Relaxed structures: R-3m Cs2O(0001) on P-6m2 GaSe(0001)

3 cells of Cs2O(0001) on 4 of GaSe(0001), with [1-100] along [11-20]; the film is strained by +4.5% and +4.5% in the plane and −5.2% along its normal. The learned potential PET-MAD placed the film on the substrate, for up to three pairs of terminations. DFT then relaxed up to 6 Å on each side of the interface, with the rest of the substrate held and the rest of the film rigid, and the same atoms of each slab alone.

The interface (18 Cs, 32 Ga, 9 O and 32 Se atoms), relaxed in r2SCAN+rVV10:
91
Lattice="7.5196 0 0 -3.7598 6.5122 0 0 0 60.48" pbc="T T F"
Se -0.001 0.003 6.686
Se 3.759 0.003 6.686
Se -1.881 3.259 6.686
Se 1.879 3.259 6.686
Ga -0.002 2.173 7.848
Ga 3.758 2.173 7.848
Ga -1.882 5.429 7.848
Ga 1.878 5.429 7.848
Ga 0.001 2.171 10.289
Ga 3.761 2.171 10.289
Ga -1.879 5.427 10.289
Ga 1.881 5.427 10.289
Se 0 0 11.45
Se 3.76 0 11.45
Se -1.88 3.256 11.45
Se 1.88 3.256 11.45
Se 1.88 1.085 14.717
Se 5.64 1.085 14.717
Se 0 4.341 14.717
Se 3.76 4.341 14.717
Ga 0 0 15.875
Ga 3.76 0 15.875
Ga -1.88 3.256 15.875
Ga 1.88 3.256 15.875
Ga 0 0 18.307
Ga 3.76 0 18.307
Ga -1.88 3.256 18.307
Ga 1.88 3.256 18.307
Se 1.88 1.085 19.465
Se 5.64 1.085 19.465
Se 0 4.341 19.465
Se 3.76 4.341 19.465
Se 0 0 22.732
Se 3.76 0 22.732
Se -1.88 3.256 22.732
Se 1.88 3.256 22.732
Ga 0 2.171 23.889
Ga 3.76 2.171 23.889
Ga -1.88 5.427 23.889
Ga 1.88 5.427 23.889
Ga 0 2.171 26.32
Ga 3.76 2.171 26.32
Ga -1.88 5.427 26.32
Ga 1.88 5.427 26.32
Se 0 0 27.478
Se 3.76 0 27.478
Se -1.88 3.256 27.478
Se 1.88 3.256 27.478
Se 1.88 1.085 30.745
Se 5.64 1.085 30.745
Se 0 4.341 30.745
Se 3.76 4.341 30.745
Ga -1.877 3.259 31.89
Ga 1.883 3.255 31.898
Ga -3.753 6.508 31.89
Ga -0.001 6.508 31.89
Ga -1.879 3.271 34.319
Ga 1.88 3.255 34.334
Ga -3.744 6.502 34.32
Ga -0.01 6.504 34.319
Se 5.639 1.087 35.448
Se 1.879 1.086 35.513
Se -0.004 4.344 35.514
Se 3.757 4.342 35.514
Cs 1.862 3.258 38.972
Cs -1.899 5.432 38.961
Cs 5.615 1.09 39.08
O 3.096 1.089 40.528
O -0.64 3.278 40.514
O 3.124 5.417 40.515
Cs 0.619 1.09 41.863
Cs 4.361 3.279 41.865
Cs 0.599 5.418 41.864
Cs 3.109 1.095 44.994
Cs -0.65 3.266 44.994
Cs 3.109 5.437 44.994
O 0.603 1.095 46.432
O 4.363 3.266 46.432
O 0.603 5.437 46.432
Cs 5.616 1.095 47.87
Cs 1.856 3.266 47.87
Cs -1.904 5.437 47.87
Cs 0.612 1.101 51.046
Cs 4.371 3.272 51.046
Cs 0.612 5.442 51.046
O 5.622 1.104 52.426
O 1.862 3.275 52.426
O -1.897 5.445 52.426
Cs 3.116 1.098 53.918
Cs -0.644 3.269 53.918
Cs 3.116 5.439 53.918

The strained slab of R-3m Cs2O(0001) alone (18 Cs and 9 O atoms), relaxed in r2SCAN+rVV10:
27
Lattice="7.5196 0 0 -3.7598 6.5122 0 0 0 28" pbc="T T F"
Cs 5.604 1.107 6.546
Cs 1.848 3.276 6.548
Cs -1.912 5.45 6.548
O 3.102 1.107 7.989
O -0.66 3.277 7.979
O 3.099 5.45 7.979
Cs 0.592 1.105 9.398
Cs 4.356 3.278 9.398
Cs 0.596 5.445 9.398
Cs 3.102 1.104 12.544
Cs -0.658 3.275 12.544
Cs 3.102 5.445 12.544
O 0.596 1.104 13.982
O 4.356 3.275 13.982
O 0.596 5.445 13.982
Cs 5.609 1.104 15.42
Cs 1.849 3.275 15.42
Cs -1.911 5.445 15.42
Cs 0.604 1.109 18.596
Cs 4.364 3.28 18.596
Cs 0.604 5.451 18.596
O 5.615 1.112 19.976
O 1.855 3.283 19.976
O -1.905 5.454 19.976
Cs 3.109 1.106 21.468
Cs -0.651 3.277 21.468
Cs 3.109 5.448 21.468

The interface (18 Cs, 32 Ga, 9 O and 32 Se atoms), relaxed in r2SCAN+rVV10:
91
Lattice="7.5196 0 0 -3.7598 6.5122 0 0 0 60.48" pbc="T T F"
Se 1.879 1.089 6.692
Se 5.638 1.089 6.692
Se -0.001 4.345 6.692
Se 3.759 4.345 6.692
Ga 3.757 0.003 7.855
Ga 7.517 0.003 7.855
Ga 1.877 3.259 7.855
Ga 5.637 3.259 7.855
Ga 0.001 0 10.295
Ga 3.761 0 10.295
Ga -1.879 3.256 10.295
Ga 1.881 3.256 10.295
Se 1.88 1.085 11.456
Se 5.64 1.085 11.456
Se 0 4.341 11.456
Se 3.76 4.341 11.456
Se 0 0 14.723
Se 3.76 0 14.723
Se -1.88 3.256 14.723
Se 1.88 3.256 14.723
Ga 0 2.171 15.88
Ga 3.76 2.171 15.88
Ga -1.88 5.427 15.88
Ga 1.88 5.427 15.88
Ga 0 2.171 18.311
Ga 3.76 2.171 18.311
Ga -1.88 5.427 18.311
Ga 1.88 5.427 18.311
Se 0 0 19.469
Se 3.76 0 19.469
Se -1.88 3.256 19.469
Se 1.88 3.256 19.469
Se 1.88 1.085 22.736
Se 5.64 1.085 22.736
Se 0 4.341 22.736
Se 3.76 4.341 22.736
Ga 0 0 23.894
Ga 3.76 0 23.894
Ga -1.88 3.256 23.894
Ga 1.88 3.256 23.894
Ga 0 0 26.326
Ga 3.76 0 26.326
Ga -1.88 3.256 26.326
Ga 1.88 3.256 26.326
Se 1.88 1.085 27.484
Se 5.64 1.085 27.484
Se 0 4.341 27.484
Se 3.76 4.341 27.484
Se 0 0 30.751
Se 3.76 0 30.751
Se -1.88 3.256 30.751
Se 1.88 3.256 30.751
Ga 0.006 2.167 31.896
Ga 3.758 2.167 31.896
Ga -1.877 5.43 31.896
Ga 1.882 5.425 31.903
Ga 0.021 2.158 34.326
Ga 3.756 2.159 34.325
Ga -1.872 5.438 34.325
Ga 1.888 5.421 34.339
Se -1.875 3.255 35.451
Se 1.884 3.252 35.516
Se -3.756 6.51 35.517
Se 0.005 6.51 35.516
Cs 1.91 1.055 38.96
Cs 1.913 5.39 38.97
Cs -1.854 3.218 39.076
O -0.584 1.035 40.514
O 3.15 3.217 40.528
O -0.587 5.405 40.507
Cs 4.411 1.034 41.862
Cs 0.67 3.221 41.863
Cs -3.103 5.409 41.863
Cs -0.591 1.048 44.997
Cs 3.169 3.218 44.997
Cs -0.591 5.389 44.997
O 4.422 1.048 46.435
O 0.663 3.218 46.435
O -3.097 5.389 46.435
Cs 1.916 1.048 47.873
Cs -1.844 3.218 47.873
Cs 1.916 5.389 47.873
Cs 4.431 1.053 51.049
Cs 0.671 3.224 51.049
Cs -3.088 5.395 51.049
O 1.922 1.056 52.429
O -1.838 3.227 52.429
O 1.922 5.397 52.429
Cs -0.584 1.05 53.921
Cs 3.176 3.221 53.921
Cs -0.584 5.391 53.921
